Relaxed crystal structures

Sn3Ge8VTe12 (Cm), relaxed in r2SCAN+rVV10:
{"group": "Cm", "cell": {"a": 14.682, "b": 8.462, "c": 10.928, "beta": 90.04}, "sites": [["Sn", "2a", 0, 0, 0], ["Sn", "2a", 0.3314, 0, 0.6616], ["Sn", "2a", 0.6635, 0, 0.3267], ["Ge", "2a", 0.1653, 0, 0.3489], ["Ge", "2a", 0.8316, 0, 0.6875], ["Ge", "4b", 0.0824, 0.2481, 0.6785], ["Ge", "4b", 0.2477, 0.2474, 0.0165], ["Ge", "4b", 0.4152, 0.2489, 0.3462], ["V", "2a", 0.4979, 0, 0.991], ["Te", "2a", 0.1631, 0, 0.8132], ["Te", "2a", 0.3367, 0, 0.1387], ["Te", "2a", 0.496, 0, 0.4795], ["Te", "2a", 0.659, 0, 0.816], ["Te", "2a", 0.8296, 0, 0.1477], ["Te", "2a", 0.9982, 0, 0.4816], ["Te", "4b", 0.0806, 0.2634, 0.1384], ["Te", "4b", 0.2497, 0.2472, 0.482], ["Te", "4b", 0.4205, 0.2454, 0.8185]]}

NiSn3Ge8Te12 (P1), relaxed in r2SCAN+rVV10:
{"group": "P1", "cell": {"a": 10.974, "b": 8.425, "c": 8.416, "alpha": 60.06, "beta": 90.1, "gamma": 89.41}, "sites": [["Sn", "1a", 0.6688, 0.6667, 0.6667], ["Sn", "1a", 0.0055, -0.0011, 0.0039], ["Sn", "1a", 0.3334, 0.3317, 0.3323], ["Ni", "1a", 0.3159, 0.8125, 0.3464], ["Ge", "1a", 0.3193, 0.83, 0.8348], ["Ge", "1a", 0.3187, 0.3285, 0.8389], ["Ge", "1a", 0.6459, 0.1707, 0.6657], ["Ge", "1a", 0.6536, 0.1675, 0.1668], ["Ge", "1a", 0.65, 0.6685, 0.1674], ["Ge", "1a", 0.9867, 0.5041, -0.0008], ["Ge", "1a", 0.9878, 0.5009, 0.5003], ["Ge", "1a", 0.9871, -0.0007, 0.5004], ["Te", "1a", 0.1947, 0.6712, 0.6583], ["Te", "1a", 0.8527, 0.8347, 0.3373], ["Te", "1a", 0.8501, 0.8381, 0.828], ["Te", "1a", 0.8543, 0.343, 0.8309], ["Te", "1a", 0.5187, 0.0044, -0.0005], ["Te", "1a", 0.1855, 0.1666, 0.6709], ["Te", "1a", 0.2012, 0.1369, 0.1783], ["Te", "1a", 0.1947, 0.679, 0.1695], ["Te", "1a", 0.8545, 0.3389, 0.33], ["Te", "1a", 0.519, 0.5012, 0.0038], ["Te", "1a", 0.5042, 0.5266, 0.4827], ["Te", "1a", 0.518, 0.0082, 0.4951]]}

CrSn3Ge8Te12 (Cm), relaxed in r2SCAN+rVV10:
{"group": "Cm", "cell": {"a": 14.726, "b": 8.456, "c": 10.893, "beta": 90.86}, "sites": [["Cr", "2a", 0, 0, 0], ["Sn", "2a", 0.1607, 0, 0.3306], ["Sn", "2a", 0.4939, 0, 0.9945], ["Sn", "2a", 0.8292, 0, 0.6662], ["Ge", "2a", 0.324, 0, 0.6503], ["Ge", "2a", 0.6627, 0, 0.3144], ["Ge", "4b", 0.0763, 0.2512, 0.6471], ["Ge", "4b", 0.2457, 0.2475, 0.9776], ["Ge", "4b", 0.409, 0.2499, 0.3149], ["Te", "2a", 0.1632, 0, 0.8483], ["Te", "2a", 0.3275, 0, 0.1792], ["Te", "2a", 0.4906, 0, 0.5146], ["Te", "2a", 0.6615, 0, 0.8449], ["Te", "2a", 0.8248, 0, 0.1827], ["Te", "2a", 0.9945, 0, 0.5129], ["Te", "4b", 0.0684, 0.2428, 0.1738], ["Te", "4b", 0.2394, 0.2481, 0.5115], ["Te", "4b", 0.4115, 0.2662, 0.8564]]}

CuSn3Ge8Te12 (Cm), relaxed in r2SCAN+rVV10:
{"group": "Cm", "cell": {"a": 14.574, "b": 8.424, "c": 11.168, "beta": 90.13}, "sites": [["Cu", "2a", 0, 0, 0], ["Sn", "2a", 0.1648, 0, 0.4238], ["Sn", "2a", 0.4982, 0, 0.0893], ["Sn", "2a", 0.8324, 0, 0.7589], ["Ge", "2a", 0.332, 0, 0.7491], ["Ge", "2a", 0.6645, 0, 0.4111], ["Ge", "4b", 0.0821, 0.2513, 0.7434], ["Ge", "4b", 0.2486, 0.2479, 0.0759], ["Ge", "4b", 0.4148, 0.2517, 0.4108], ["Te", "2a", 0.0015, 0, 0.612], ["Te", "2a", 0.168, 0, 0.9489], ["Te", "2a", 0.3349, 0, 0.2792], ["Te", "2a", 0.4987, 0, 0.6141], ["Te", "2a", 0.6679, 0, 0.9448], ["Te", "2a", 0.832, 0, 0.2813], ["Te", "4b", 0.0788, 0.2544, 0.2793], ["Te", "4b", 0.2466, 0.2451, 0.6127], ["Te", "4b", 0.4115, 0.2513, 0.9475]]}

CoSn3Ge8Te12 (P1), relaxed in r2SCAN+rVV10:
{"group": "P1", "cell": {"a": 10.986, "b": 8.41, "c": 8.4, "alpha": 60.05, "beta": 90.46, "gamma": 89.42}, "sites": [["Sn", "1a", 0.6688, 0.6667, 0.6667], ["Sn", "1a", 0.0057, -0.0011, 0.0038], ["Sn", "1a", 0.3314, 0.3321, 0.3316], ["Co", "1a", 0.3153, 0.8092, 0.3521], ["Ge", "1a", 0.3188, 0.825, 0.8378], ["Ge", "1a", 0.3187, 0.3313, 0.8405], ["Ge", "1a", 0.6476, 0.1732, 0.664], ["Ge", "1a", 0.6558, 0.1665, 0.1667], ["Ge", "1a", 0.653, 0.6699, 0.1663], ["Ge", "1a", 0.9929, 0.5022, 0.0011], ["Ge", "1a", 0.9904, 0.499, 0.5009], ["Ge", "1a", 0.99, -0.0007, 0.5011], ["Te", "1a", 0.1938, 0.6686, 0.6628], ["Te", "1a", 0.8548, 0.8348, 0.3363], ["Te", "1a", 0.8537, 0.837, 0.8267], ["Te", "1a", 0.8563, 0.3433, 0.8286], ["Te", "1a", 0.5222, 0.0057, -0.0033], ["Te", "1a", 0.1876, 0.1665, 0.6709], ["Te", "1a", 0.2032, 0.1372, 0.1764], ["Te", "1a", 0.1952, 0.6797, 0.1682], ["Te", "1a", 0.8574, 0.338, 0.3301], ["Te", "1a", 0.5205, 0.5019, 0.0025], ["Te", "1a", 0.5068, 0.5285, 0.4786], ["Te", "1a", 0.5186, 0.0088, 0.4907]]}

CoSn3Ge8Te12 (P1), relaxed in r2SCAN:
{"group": "P1", "cell": {"a": 11.278, "b": 8.466, "c": 8.44, "alpha": 60.13, "beta": 90.31, "gamma": 88.85}, "sites": [["Sn", "1a", 0.6688, 0.6667, 0.6667], ["Sn", "1a", 0.0071, -0.002, 0.006], ["Sn", "1a", 0.3326, 0.3273, 0.3343], ["Co", "1a", 0.3097, 0.7938, 0.3548], ["Ge", "1a", 0.3178, 0.8221, 0.8381], ["Ge", "1a", 0.3185, 0.3235, 0.8425], ["Ge", "1a", 0.649, 0.1767, 0.6643], ["Ge", "1a", 0.6564, 0.1692, 0.1671], ["Ge", "1a", 0.6496, 0.6694, 0.167], ["Ge", "1a", 0.9881, 0.5044, -0.0004], ["Ge", "1a", 0.9884, 0.4984, 0.502], ["Ge", "1a", 0.9881, -0.0033, 0.5024], ["Te", "1a", 0.1957, 0.6635, 0.6675], ["Te", "1a", 0.8591, 0.8351, 0.3375], ["Te", "1a", 0.8555, 0.8411, 0.8255], ["Te", "1a", 0.8602, 0.3452, 0.829], ["Te", "1a", 0.5286, 0.0101, -0.0066], ["Te", "1a", 0.1915, 0.1643, 0.6726], ["Te", "1a", 0.2106, 0.1288, 0.1803], ["Te", "1a", 0.1948, 0.6745, 0.1643], ["Te", "1a", 0.8607, 0.339, 0.3299], ["Te", "1a", 0.5243, 0.5034, 0.0028], ["Te", "1a", 0.5055, 0.5388, 0.474], ["Te", "1a", 0.5284, 0.0154, 0.4948]]}

TiSn3Ge8Te12 (Cm), relaxed in r2SCAN+rVV10:
{"group": "Cm", "cell": {"a": 14.708, "b": 8.49, "c": 10.945, "beta": 90.35}, "sites": [["Ti", "2a", 0, 0, 0], ["Sn", "2a", 0.1636, 0, 0.3293], ["Sn", "2a", 0.4959, 0, 0.9916], ["Sn", "2a", 0.832, 0, 0.6643], ["Ge", "2a", 0.3304, 0, 0.6436], ["Ge", "2a", 0.6678, 0, 0.3076], ["Ge", "4b", 0.0803, 0.2487, 0.6447], ["Ge", "4b", 0.2476, 0.2476, 0.9741], ["Ge", "4b", 0.4129, 0.2462, 0.3143], ["Te", "2a", 0.1611, 0, 0.8508], ["Te", "2a", 0.3316, 0, 0.179], ["Te", "2a", 0.4962, 0, 0.5111], ["Te", "2a", 0.6652, 0, 0.8436], ["Te", "2a", 0.8358, 0, 0.1783], ["Te", "2a", 0.9989, 0, 0.5123], ["Te", "4b", 0.0737, 0.2472, 0.1747], ["Te", "4b", 0.2446, 0.2475, 0.5094], ["Te", "4b", 0.413, 0.2614, 0.8518]]}

MnSn3Ge8Te12 (Cm), relaxed in r2SCAN+rVV10:
{"group": "Cm", "cell": {"a": 14.717, "b": 8.482, "c": 10.926, "beta": 90.25}, "sites": [["Mn", "2a", 0, 0, 0], ["Sn", "2a", 0.1648, 0, 0.3394], ["Sn", "2a", 0.4971, 0, 0.0028], ["Sn", "2a", 0.8326, 0, 0.6738], ["Ge", "2a", 0.3307, 0, 0.6553], ["Ge", "2a", 0.6649, 0, 0.3183], ["Ge", "4b", 0.0811, 0.2502, 0.6535], ["Ge", "4b", 0.2483, 0.2481, 0.9853], ["Ge", "4b", 0.4137, 0.2493, 0.3212], ["Te", "2a", 0.163, 0, 0.8586], ["Te", "2a", 0.3325, 0, 0.1876], ["Te", "2a", 0.4968, 0, 0.5201], ["Te", "2a", 0.666, 0, 0.8532], ["Te", "2a", 0.833, 0, 0.1865], ["Te", "2a", 0.9996, 0, 0.5211], ["Te", "4b", 0.0757, 0.2469, 0.1837], ["Te", "4b", 0.2453, 0.2476, 0.5196], ["Te", "4b", 0.4131, 0.2583, 0.8601]]}

FeSn3Ge8Te12 (P1), relaxed in r2SCAN+rVV10:
{"group": "P1", "cell": {"a": 10.919, "b": 8.485, "c": 8.462, "alpha": 60.25, "beta": 90.08, "gamma": 88.9}, "sites": [["Sn", "1a", 0.6688, 0.6667, 0.6667], ["Sn", "1a", 0.0052, -0.0001, 0.0041], ["Sn", "1a", 0.3351, 0.3325, 0.3346], ["Fe", "1a", 0.3185, 0.8098, 0.3478], ["Ge", "1a", 0.3182, 0.8271, 0.8357], ["Ge", "1a", 0.318, 0.3292, 0.8359], ["Ge", "1a", 0.654, 0.1562, 0.6732], ["Ge", "1a", 0.6556, 0.168, 0.166], ["Ge", "1a", 0.6489, 0.6688, 0.1658], ["Ge", "1a", 0.9868, 0.5021, 0.0005], ["Ge", "1a", 0.9876, 0.4992, 0.5006], ["Ge", "1a", 0.9852, 0, 0.4988], ["Te", "1a", 0.1907, 0.6729, 0.6635], ["Te", "1a", 0.8523, 0.8387, 0.3353], ["Te", "1a", 0.8478, 0.8437, 0.8243], ["Te", "1a", 0.8544, 0.3468, 0.8277], ["Te", "1a", 0.5206, 0.009, -0.0035], ["Te", "1a", 0.1848, 0.171, 0.6688], ["Te", "1a", 0.1988, 0.147, 0.172], ["Te", "1a", 0.1916, 0.6802, 0.1609], ["Te", "1a", 0.8532, 0.3432, 0.3277], ["Te", "1a", 0.5185, 0.5057, 0.0014], ["Te", "1a", 0.5042, 0.5322, 0.4788], ["Te", "1a", 0.5208, 0.012, 0.4915]]}
